Relaxed structures: F-43m CuBr(110) on Pca21 Bi2MoO6(100)

4 cells of CuBr(110) on 1 of Bi2MoO6(100), with [001] along [001]; the film is strained by +1.8% and −2.7% in the plane and +1.0% along its normal. The learned potential PET-MAD placed the film on the substrate, for up to three pairs of terminations. DFT then relaxed up to 6 Å on each side of the interface, with the rest of the substrate held and the rest of the film rigid, and the same atoms of each slab alone.

The interface (28 Bi, 48 Br, 48 Cu, 14 Mo and 84 O atoms), relaxed in r2SCAN+rVV10:
222
Lattice="5.4732 0 0 0 16.1837 0 0 0 57.6" pbc="T T F"
O 1.624 3.781 7.263
O 3.43 8.178 7.37
O 3.705 16.052 7.461
O 3.981 12.137 7.642
O 0.824 13.597 7.944
O 3.804 5.355 7.972
Bi 5.026 7.144 8.102
Bi 5.065 1.064 8.506
O 0.509 10.443 8.53
Mo 2.658 4.096 8.574
Mo 5.419 12.181 8.594
Bi 2.826 14.689 8.792
Bi 2.803 9.565 8.877
O 3.338 2.436 8.971
O 1.557 4.737 9.809
O 1.487 16.095 9.794
O 4.358 8.046 9.923
O 1.954 12.257 9.903
O 1.628 8.136 10.015
O 4.222 16.116 10.112
O 4.722 12.564 10.222
O 4.208 4.489 10.46
O 0.53 2.418 10.829
O 3.418 10.359 11.115
Bi 2.562 1.271 11.19
Bi 0.109 9.263 11.327
Mo 2.841 12.104 11.402
Mo 0.1 4.115 11.459
Bi 2.722 6.794 11.457
Bi 5.439 14.885 11.572
O 3.192 13.905 11.78
O 0.62 5.869 11.874
O 2.038 3.732 12.544
O 1.507 11.815 12.528
O 1.528 0.029 12.686
O 4.361 8.111 12.709
O 4.282 0.02 12.826
O 1.613 8.12 12.815
O 4.769 3.781 13.015
O 4.203 11.854 13.111
O 3.339 5.826 13.842
O 0.512 13.889 13.772
Bi 0.076 6.828 14.049
Bi 2.755 14.916 14.031
Mo 2.839 4.055 14.097
Bi 2.813 9.356 14.24
Mo 0.102 12.129 14.192
Bi 0.018 1.268 14.258
O 0.602 10.358 14.447
O 3.249 2.294 14.516
O 1.467 4.33 15.177
O 2.032 12.403 15.274
O 4.35 8.064 15.473
O 1.545 16.163 15.462
O 1.613 8.064 15.552
O 4.282 16.163 15.564
O 4.203 4.33 15.849
O 4.769 12.403 15.752
O 0.512 2.294 16.509
O 3.339 10.358 16.579
Bi 2.755 1.268 16.768
Bi 0.076 9.356 16.786
Mo 2.839 12.129 16.834
Mo 0.102 4.055 16.929
Bi 2.813 6.828 16.977
Bi 0.018 14.916 16.995
O 0.602 5.826 17.184
O 3.249 13.889 17.253
O 1.467 11.854 17.914
O 2.032 3.781 18.011
O 1.545 0.02 18.199
O 4.35 8.12 18.211
O 4.282 0.02 18.301
O 1.613 8.12 18.289
O 4.769 3.781 18.489
O 4.203 11.854 18.586
O 0.512 13.889 19.247
O 3.339 5.826 19.316
Bi 0.076 6.828 19.524
Bi 2.755 14.916 19.505
Mo 2.839 4.055 19.571
Bi 0.018 1.268 19.732
Bi 2.813 9.356 19.714
Mo 0.102 12.129 19.666
O 0.602 10.358 19.921
O 3.249 2.294 19.991
O 1.467 4.33 20.652
O 2.032 12.403 20.748
O 4.357 8.025 20.987
O 1.603 8.065 21.048
O 1.546 16.146 20.959
O 4.302 16.147 21.102
O 4.755 12.472 21.214
O 4.243 4.453 21.351
O 3.324 10.304 21.853
O 0.528 2.255 21.957
Bi 2.743 1.261 22.234
Bi 0.04 9.408 22.253
Mo 2.897 12.07 22.272
Mo 5.466 3.915 22.497
Bi 2.906 6.945 22.474
Bi 5.422 14.899 22.519
O 3.302 13.805 22.905
O 0.817 5.431 23.125
O 1.604 11.726 23.402
O 1.522 0.016 23.728
O 4.464 11.46 23.691
O 1.595 8.182 23.813
O 4.354 8.159 23.757
O 4.448 3.445 23.852
O 4.314 16.165 23.976
O 1.8 2.867 24.177
O 3.264 5.744 24.665
O 0.621 13.76 24.866
Mo 5.462 12.071 25.043
Bi 0.231 6.81 25.051
Bi 2.774 14.942 25.094
Bi 0.39 1.346 25.185
Mo 2.631 4.169 25.246
Bi 2.651 9.351 25.399
O 0.969 10.753 25.78
O 1.177 4.659 26.153
O 4.15 12.265 26.179
O 1.944 0.369 26.296
O 3.672 3.483 26.431
O 1.577 7.918 26.442
Cu 5.372 3.987 27.499
Cu 1.937 0.407 28.178
Br 4.681 6.254 28.155
Br 4.506 9.805 28.171
Cu 4.422 12.179 28.166
Br 4.769 14.533 28.165
Cu 1.355 7.718 28.312
Br 5.132 1.805 28.405
Cu 3.247 2.016 29.904
Br 1.975 4.076 29.985
Cu 3.077 6.212 29.974
Br 1.615 12.217 30.013
Cu 3.506 13.653 29.997
Cu 3.495 10.802 30.081
Br 1.993 8.306 30.425
Br 2.165 16.058 30.4
Cu 0.638 4.074 31.971
Cu 0.427 0.108 32.081
Br 4.623 2.126 32.137
Br 4.579 6.014 32.098
Cu 0.487 12.178 32.13
Cu 0.345 8.035 32.174
Br 4.607 10.165 32.165
Br 4.63 14.199 32.166
Br 1.859 0.041 34.131
Cu 3.223 2.063 34.13
Br 1.859 4.087 34.131
Cu 3.223 6.109 34.13
Br 1.859 8.133 34.131
Cu 3.223 10.155 34.13
Br 1.859 12.179 34.131
Cu 3.223 14.201 34.13
Cu 0.486 0.04 36.137
Br 4.596 2.064 36.139
Cu 0.486 4.086 36.137
Br 4.596 6.11 36.139
Cu 0.486 8.132 36.137
Br 4.596 10.156 36.139
Cu 0.486 12.178 36.137
Br 4.596 14.201 36.139
Br 1.859 0.041 38.146
Cu 3.223 2.063 38.145
Br 1.859 4.087 38.146
Cu 3.223 6.109 38.145
Br 1.859 8.133 38.146
Cu 3.223 10.155 38.145
Br 1.859 12.179 38.146
Cu 3.223 14.201 38.145
Cu 0.486 0.04 40.152
Br 4.596 2.064 40.154
Cu 0.486 4.086 40.152
Br 4.596 6.11 40.154
Cu 0.486 8.132 40.152
Br 4.596 10.156 40.154
Cu 0.486 12.178 40.152
Br 4.596 14.201 40.154
Br 1.859 0.041 42.161
Cu 3.223 2.063 42.16
Br 1.859 4.087 42.161
Cu 3.223 6.109 42.16
Br 1.859 8.133 42.161
Cu 3.223 10.155 42.16
Br 1.859 12.179 42.161
Cu 3.223 14.201 42.16
Cu 0.486 0.04 44.167
Br 4.596 2.064 44.168
Cu 0.486 4.086 44.167
Br 4.596 6.11 44.168
Cu 0.486 8.132 44.167
Br 4.596 10.156 44.168
Cu 0.486 12.178 44.167
Br 4.596 14.201 44.168
Br 2.042 0.049 46.018
Br 2.042 4.095 46.018
Br 2.042 8.141 46.018
Br 2.042 12.187 46.018
Cu 3.345 2.068 46.434
Cu 3.345 6.114 46.434
Cu 3.345 10.16 46.434
Cu 3.345 14.206 46.434
Br 5.009 2.095 48.134
Br 5.009 6.141 48.134
Br 5.009 10.187 48.134
Br 5.009 14.233 48.134
Cu 1.112 0.08 48.237
Cu 1.112 4.126 48.237
Cu 1.112 8.172 48.237
Cu 1.112 12.218 48.237
Cu 2.715 2.083 49.027
Cu 2.715 6.129 49.027
Cu 2.715 10.175 49.027
Cu 2.715 14.221 49.027
Br 2.262 0.06 50.292
Br 2.262 4.106 50.292
Br 2.262 8.152 50.292
Br 2.262 12.198 50.292

The strained slab of F-43m CuBr(110) alone (48 Br and 48 Cu atoms), relaxed in r2SCAN+rVV10:
96
Lattice="5.4732 0 0 0 16.1837 0 0 0 35.84" pbc="T T F"
Br 5.022 2.066 6.769
Br 5.018 6.108 6.767
Br 5.02 10.157 6.766
Br 5.021 14.201 6.766
Cu 0.047 0.04 8.013
Cu 0.045 4.087 8.02
Cu 0.047 8.131 8.012
Cu 0.043 12.18 8.013
Cu 3.912 2.083 8.839
Cu 3.912 6.137 8.84
Cu 3.913 10.186 8.839
Cu 3.913 14.23 8.838
Br 2.319 4.1 8.949
Br 2.319 8.148 8.947
Br 2.316 12.194 8.946
Br 2.318 0.054 8.953
Cu 0.615 0.035 10.613
Cu 0.622 4.079 10.614
Cu 0.615 8.124 10.604
Cu 0.617 12.17 10.611
Br 4.812 2.059 11.066
Br 4.813 6.104 11.067
Br 4.812 10.149 11.066
Br 4.812 14.195 11.066
Br 1.887 0.032 12.913
Cu 3.251 2.054 12.912
Br 1.887 4.078 12.913
Cu 3.251 6.1 12.912
Br 1.887 8.124 12.913
Cu 3.251 10.146 12.912
Br 1.887 12.169 12.913
Cu 3.251 14.192 12.912
Cu 0.514 0.031 14.919
Br 4.624 2.055 14.92
Cu 0.514 4.077 14.919
Br 4.624 6.101 14.92
Cu 0.514 8.123 14.919
Br 4.624 10.146 14.92
Cu 0.514 12.169 14.919
Br 4.624 14.192 14.92
Br 1.887 0.032 16.928
Cu 3.251 2.054 16.927
Br 1.887 4.078 16.928
Cu 3.251 6.1 16.927
Br 1.887 8.124 16.928
Cu 3.251 10.146 16.927
Br 1.887 12.169 16.928
Cu 3.251 14.192 16.927
Cu 0.514 0.031 18.934
Br 4.624 2.055 18.935
Cu 0.514 4.077 18.934
Br 4.624 6.101 18.935
Cu 0.514 8.123 18.934
Br 4.624 10.146 18.935
Cu 0.514 12.169 18.934
Br 4.624 14.192 18.935
Br 1.887 0.032 20.943
Cu 3.251 2.054 20.941
Br 1.887 4.078 20.943
Cu 3.251 6.1 20.941
Br 1.887 8.124 20.943
Cu 3.251 10.146 20.941
Br 1.887 12.169 20.943
Cu 3.251 14.192 20.941
Cu 0.514 0.031 22.949
Cu 0.514 4.077 22.949
Cu 0.514 8.123 22.949
Cu 0.514 12.169 22.949
Br 4.624 2.055 22.95
Br 4.624 6.101 22.95
Br 4.624 10.146 22.95
Br 4.624 14.192 22.95
Br 2.07 0.04 24.8
Br 2.07 4.086 24.8
Br 2.07 8.132 24.8
Br 2.07 12.178 24.8
Cu 3.373 2.059 25.215
Cu 3.373 6.105 25.215
Cu 3.373 10.151 25.215
Cu 3.373 14.197 25.215
Br 5.037 2.086 26.916
Br 5.037 6.132 26.916
Br 5.037 10.178 26.916
Br 5.037 14.224 26.916
Cu 1.14 0.071 27.019
Cu 1.14 4.117 27.019
Cu 1.14 8.163 27.019
Cu 1.14 12.209 27.019
Cu 2.743 2.074 27.809
Cu 2.743 6.12 27.809
Cu 2.743 10.166 27.809
Cu 2.743 14.212 27.809
Br 2.29 0.051 29.074
Br 2.29 4.097 29.074
Br 2.29 8.143 29.074
Br 2.29 12.189 29.074

The interface (28 Bi, 48 Br, 48 Cu, 14 Mo and 84 O atoms), relaxed in r2SCAN+rVV10:
222
Lattice="5.4732 0 0 0 16.1837 0 0 0 57.6" pbc="T T F"
O 1.388 3.936 7.23
O 3.586 8.004 7.312
O 0.902 16.088 7.343
O 0.733 13.334 7.647
O 3.848 11.896 7.693
O 3.807 5.182 7.925
Bi 5.079 6.893 8.139
Bi 2.241 14.816 8.21
Mo 2.512 4.048 8.51
Mo 5.298 12.094 8.597
Bi 0.128 1.257 8.801
O 2.944 2.339 8.847
Bi 2.868 9.384 8.805
O 0.443 10.417 8.773
O 1.526 4.748 9.83
O 1.915 12.646 9.848
O 4.346 7.994 9.891
O 1.549 16.076 9.912
O 1.623 8.059 10.011
O 4.31 16.15 9.967
O 4.697 12.695 10.173
O 4.221 4.329 10.388
O 0.606 2.365 10.889
O 3.387 10.49 10.885
Bi 2.805 1.182 11.229
Bi 0.122 9.237 11.268
Mo 2.813 12.214 11.298
Mo 0.114 4.093 11.426
Bi 2.712 6.739 11.468
Bi 5.445 14.879 11.498
O 0.562 5.871 11.844
O 3.238 13.934 11.84
O 1.498 11.825 12.415
O 2.051 3.772 12.504
O 1.563 0.031 12.668
O 4.346 8.113 12.67
O 4.282 0.02 12.79
O 1.613 8.12 12.778
O 4.769 3.781 12.978
O 4.203 11.854 13.075
O 0.512 13.889 13.736
O 3.339 5.826 13.805
Bi 0.076 6.828 14.012
Bi 2.755 14.916 13.994
Mo 2.839 4.055 14.06
Bi 0.018 1.268 14.221
Bi 2.813 9.356 14.203
Mo 0.102 12.129 14.155
O 0.602 10.358 14.41
O 3.249 2.294 14.479
O 1.467 4.33 15.14
O 2.032 12.403 15.237
O 4.35 8.064 15.437
O 1.545 16.163 15.425
O 1.613 8.064 15.515
O 4.282 16.163 15.527
O 4.769 12.403 15.715
O 4.203 4.33 15.812
O 0.512 2.294 16.473
O 3.339 10.358 16.542
Bi 2.755 1.268 16.731
Bi 0.076 9.356 16.75
Mo 2.839 12.129 16.797
Mo 0.102 4.055 16.892
Bi 2.813 6.828 16.94
Bi 0.018 14.916 16.958
O 0.602 5.826 17.147
O 3.249 13.889 17.217
O 1.467 11.854 17.878
O 2.032 3.781 17.974
O 1.545 0.02 18.163
O 4.35 8.12 18.174
O 4.282 0.02 18.264
O 1.613 8.12 18.253
O 4.769 3.781 18.452
O 4.203 11.854 18.549
O 0.512 13.889 19.21
O 3.339 5.826 19.28
Mo 2.839 4.055 19.534
Bi 0.076 6.828 19.487
Bi 2.755 14.916 19.468
Mo 0.102 12.129 19.629
Bi 0.018 1.268 19.695
Bi 2.813 9.356 19.677
O 0.602 10.358 19.884
O 3.249 2.294 19.954
O 1.467 4.33 20.615
O 2.032 12.403 20.712
O 4.326 8.049 20.924
O 1.542 16.123 20.948
O 1.597 8.086 21.048
O 4.304 16.135 21.024
O 4.22 4.338 21.25
O 4.764 12.418 21.18
O 0.492 2.245 21.893
O 3.262 10.321 21.926
Bi 2.729 1.257 22.212
Mo 0.104 4.008 22.33
Bi 5.447 9.359 22.263
Mo 2.826 12.091 22.272
Bi 2.795 6.891 22.43
Bi 0.07 14.94 22.457
O 0.63 5.774 22.685
O 3.358 13.823 22.86
O 1.359 11.99 23.187
O 2.041 3.604 23.4
O 4.332 8.037 23.673
O 1.606 0.004 23.816
O 4.314 0.082 23.764
O 4.741 3.734 23.852
O 1.596 8.078 23.881
O 4.161 11.446 23.986
Bi 0.055 6.705 24.84
O 0.156 13.793 24.803
Bi 2.994 14.878 24.935
Mo 2.712 3.981 25.012
O 3.248 5.705 25.021
Mo 5.402 12.049 25.113
Bi 5.315 1.311 25.347
O 1.358 10.943 25.403
O 3.516 2.527 25.744
Bi 2.293 9.103 25.77
O 1.262 4.045 25.992
O 0.368 8.366 26.255
O 4.279 16.01 26.373
O 4.576 12.005 26.653
Br 1.52 14.299 28.001
Cu 1.519 3.986 28.059
Cu 0.005 8.274 28.122
Br 1.443 1.669 28.227
Br 1.922 6.293 28.2
Cu 0.245 12.244 28.205
Cu 4.571 15.788 28.208
Br 1.74 10.317 28.48
Cu 3.042 14.437 29.815
Cu 2.832 2.658 29.888
Br 4.66 4.161 30
Br 4.469 8.163 30.199
Cu 3.122 5.969 30.255
Cu 3.285 10.261 30.347
Br 4.413 12.387 30.251
Br 4.29 0.257 30.392
Cu 0.342 4.161 32.107
Br 1.813 14.324 32.123
Cu 0.492 0.149 32.155
Br 1.79 2.21 32.154
Br 1.747 6.192 32.207
Cu 0.448 8.242 32.154
Br 1.728 10.289 32.233
Cu 0.432 12.36 32.161
Br 4.52 0.166 34.171
Cu 3.156 2.188 34.17
Br 4.52 4.212 34.171
Cu 3.156 6.234 34.17
Br 4.52 8.258 34.171
Cu 3.156 10.28 34.17
Br 4.52 12.304 34.171
Cu 3.156 14.326 34.17
Cu 0.42 0.165 36.178
Br 1.783 2.189 36.179
Cu 0.42 4.211 36.178
Br 1.783 6.235 36.179
Cu 0.42 8.257 36.178
Br 1.783 10.281 36.179
Cu 0.42 12.303 36.178
Br 1.783 14.327 36.179
Br 4.52 0.166 38.186
Cu 3.156 2.188 38.185
Br 4.52 4.212 38.186
Cu 3.156 6.234 38.185
Br 4.52 8.258 38.186
Cu 3.156 10.28 38.185
Br 4.52 12.304 38.186
Cu 3.156 14.326 38.185
Cu 0.42 0.165 40.192
Br 1.783 2.189 40.194
Cu 0.42 4.211 40.192
Br 1.783 6.235 40.194
Cu 0.42 8.257 40.192
Br 1.783 10.281 40.194
Cu 0.42 12.303 40.192
Br 1.783 14.327 40.194
Br 4.52 0.166 42.201
Cu 3.156 2.188 42.2
Br 4.52 4.212 42.201
Cu 3.156 6.234 42.2
Br 4.52 8.258 42.201
Cu 3.156 10.28 42.2
Br 4.52 12.304 42.201
Cu 3.156 14.326 42.2
Cu 0.42 0.165 44.207
Br 1.783 2.189 44.209
Cu 0.42 4.211 44.207
Br 1.783 6.235 44.209
Cu 0.42 8.257 44.207
Br 1.783 10.281 44.209
Cu 0.42 12.303 44.207
Br 1.783 14.327 44.209
Br 4.337 0.174 46.059
Br 4.337 4.22 46.059
Br 4.337 8.266 46.059
Br 4.337 12.312 46.059
Cu 3.034 2.193 46.474
Cu 3.034 6.239 46.474
Cu 3.034 10.285 46.474
Cu 3.034 14.331 46.474
Br 1.37 2.22 48.174
Br 1.37 6.266 48.174
Br 1.37 10.312 48.174
Br 1.37 14.358 48.174
Cu 5.268 0.205 48.278
Cu 5.268 4.251 48.278
Cu 5.268 8.297 48.278
Cu 5.268 12.343 48.278
Cu 3.665 2.208 49.068
Cu 3.665 6.254 49.068
Cu 3.665 10.3 49.068
Cu 3.665 14.346 49.068
Br 4.117 0.185 50.332
Br 4.117 4.231 50.332
Br 4.117 8.277 50.332
Br 4.117 12.323 50.332

The interface (28 Bi, 48 Br, 48 Cu, 14 Mo and 84 O atoms), relaxed in r2SCAN+rVV10:
222
Lattice="5.4732 0 0 0 16.1837 0 0 0 60.48" pbc="T T F"
O 0.641 2.631 7.907
O 3.973 4.407 7.953
Bi 2.608 1.427 8.843
Mo 5.419 3.985 8.805
O 0.845 5.534 8.999
Bi 2.945 6.802 9.037
O 1.353 0.148 9.912
O 2.049 3.17 10.052
O 4.317 8.051 10.113
O 3.936 0.397 10.179
O 1.659 8 10.189
O 4.774 3.413 10.396
O 4.006 11.87 10.561
O 0.697 13.583 10.704
O 3.322 5.587 10.771
Bi 2.605 14.966 11.174
Bi 0.158 6.933 11.39
Bi 5.423 1.206 11.528
Mo 2.899 3.902 11.511
Bi 2.876 9.364 11.512
Mo 5.433 12.153 11.497
O 0.657 10.473 11.655
O 3.328 2.275 12.142
O 1.552 4.372 12.518
O 2 12.529 12.667
O 1.579 16.036 12.739
O 4.366 8.083 12.822
O 1.621 8.087 12.882
O 4.278 16.048 12.883
O 4.264 4.445 13.121
O 4.766 12.605 13.098
O 0.501 2.339 13.835
O 3.389 10.415 13.819
Bi 2.804 1.132 14.128
Bi 0.058 9.381 14.141
Mo 2.824 12.169 14.158
Mo 0.102 4.055 14.287
Bi 2.813 6.828 14.334
Bi 0.018 14.916 14.353
O 0.602 5.826 14.541
O 3.249 13.889 14.611
O 1.467 11.854 15.272
O 2.032 3.781 15.369
O 1.545 0.02 15.557
O 1.613 8.12 15.647
O 4.35 8.12 15.568
O 4.282 0.02 15.658
O 4.769 3.781 15.846
O 4.203 11.854 15.943
O 0.512 13.889 16.604
O 3.339 5.826 16.674
Mo 2.839 4.055 16.928
Bi 0.076 6.828 16.881
Bi 2.755 14.916 16.862
Mo 0.102 12.129 17.024
Bi 0.018 1.268 17.09
Bi 2.813 9.356 17.071
O 3.249 2.294 17.348
O 0.602 10.358 17.278
O 1.467 4.33 18.009
O 2.032 12.403 18.106
O 4.35 8.064 18.305
O 1.545 16.163 18.294
O 1.613 8.064 18.384
O 4.282 16.163 18.395
O 4.769 12.403 18.583
O 4.203 4.33 18.68
O 0.512 2.294 19.341
O 3.339 10.358 19.411
Bi 2.755 1.268 19.6
Bi 0.076 9.356 19.618
Mo 2.839 12.129 19.666
Mo 0.102 4.055 19.761
Bi 2.813 6.828 19.808
Bi 0.018 14.916 19.827
O 0.602 5.826 20.016
O 3.249 13.889 20.085
O 1.467 11.854 20.746
O 2.032 3.781 20.843
O 1.545 0.02 21.031
O 4.35 8.12 21.042
O 4.282 0.02 21.132
O 1.613 8.12 21.121
O 4.769 3.781 21.321
O 4.203 11.854 21.417
O 3.339 5.826 22.148
O 0.512 13.889 22.078
Bi 2.709 14.787 22.329
Mo 2.817 4.058 22.41
Bi 0.048 6.857 22.355
Bi 2.78 9.381 22.542
Mo 0.088 12.15 22.531
Bi 0.055 1.099 22.553
O 0.652 10.405 22.834
O 3.225 2.339 22.85
O 1.476 4.425 23.541
O 2.014 12.59 23.62
O 4.348 8.108 23.822
O 1.537 15.989 23.816
O 1.624 8.106 23.874
O 4.308 15.988 23.941
O 4.723 12.49 24.013
O 4.231 4.363 24.217
O 0.566 2.265 24.607
Bi 2.718 1.137 25.129
O 3.36 10.467 25.109
Mo 0.129 3.906 25.195
Bi 0.151 9.355 25.209
Mo 2.678 12.139 25.24
Bi 2.903 6.954 25.3
Bi 5.392 14.913 25.476
O 0.598 5.586 25.878
O 3.463 13.546 26.015
O 1.239 11.892 26.167
O 2.066 3.467 26.261
O 1.278 0.294 26.524
O 4.411 8.005 26.52
O 1.587 8.071 26.573
O 4.163 0.106 26.707
O 4.788 3.217 26.707
O 3.675 5.489 27.59
Bi 0.226 6.816 27.674
Bi 5.413 1.32 27.832
Mo 2.82 3.924 27.797
O 3.245 2.336 28.588
O 1.421 4.421 28.784
Br 4.264 12.118 30.053
Br 3.948 8.058 30.166
Br 4.063 15.986 30.339
Cu 3.01 2.154 30.563
Cu 1.92 4.769 30.604
Br 4.319 4.231 30.811
Cu 3.47 10.165 31.184
Cu 3.539 13.892 31.512
Cu 4.988 8.359 32.244
Br 1.429 1.738 32.305
Cu 4.993 11.922 32.306
Br 1.425 6.261 32.411
Br 1.321 10.097 32.352
Cu 5.187 15.689 32.385
Br 1.341 13.897 32.481
Cu 0.591 3.98 32.612
Cu 3.25 9.973 33.762
Cu 3.092 14.18 34.103
Cu 2.789 2.142 34.219
Cu 2.875 5.844 34.258
Br 4.367 3.958 34.445
Br 4.266 0.053 34.511
Br 4.281 7.936 34.496
Br 4.233 12.056 34.559
Br 1.69 1.955 36.399
Cu 0.326 3.977 36.398
Br 1.69 6.001 36.399
Cu 0.326 8.023 36.398
Br 1.69 10.047 36.399
Cu 0.326 12.069 36.398
Br 1.69 14.093 36.399
Cu 0.326 16.115 36.398
Cu 3.062 1.954 38.405
Br 4.426 3.978 38.407
Cu 3.062 6 38.405
Br 4.426 8.024 38.407
Cu 3.062 10.046 38.405
Br 4.426 12.07 38.407
Cu 3.062 14.092 38.405
Br 4.426 16.116 38.407
Br 1.69 1.955 40.414
Cu 0.326 3.977 40.413
Br 1.69 6.001 40.414
Cu 0.326 8.023 40.413
Br 1.69 10.047 40.414
Cu 0.326 12.069 40.413
Br 1.69 14.093 40.414
Cu 0.326 16.115 40.413
Cu 3.062 1.954 42.42
Br 4.426 3.978 42.421
Cu 3.062 6 42.42
Br 4.426 8.024 42.421
Cu 3.062 10.046 42.42
Br 4.426 12.07 42.421
Cu 3.062 14.092 42.42
Br 4.426 16.116 42.421
Br 1.69 1.955 44.429
Cu 0.326 3.977 44.428
Br 1.69 6.001 44.429
Cu 0.326 8.023 44.428
Br 1.69 10.047 44.429
Cu 0.326 12.069 44.428
Br 1.69 14.093 44.429
Cu 0.326 16.115 44.428
Cu 3.062 1.954 46.435
Br 4.426 3.978 46.436
Cu 3.062 6 46.435
Br 4.426 8.024 46.436
Cu 3.062 10.046 46.435
Br 4.426 12.07 46.436
Cu 3.062 14.092 46.435
Br 4.426 16.116 46.436
Br 1.507 1.963 48.286
Br 1.507 6.009 48.286
Br 1.507 10.055 48.286
Br 1.507 14.101 48.286
Cu 0.204 3.982 48.702
Cu 0.204 8.028 48.702
Cu 0.204 12.074 48.702
Cu 0.204 16.12 48.702
Br 4.013 4.01 50.402
Br 4.013 8.055 50.402
Br 4.013 12.101 50.402
Br 4.013 16.147 50.402
Cu 2.437 1.994 50.505
Cu 2.437 6.04 50.505
Cu 2.437 10.086 50.505
Cu 2.437 14.132 50.505
Cu 0.834 3.997 51.295
Cu 0.834 8.043 51.295
Cu 0.834 12.089 51.295
Cu 0.834 16.135 51.295
Br 1.287 1.974 52.56
Br 1.287 6.02 52.56
Br 1.287 10.066 52.56
Br 1.287 14.112 52.56
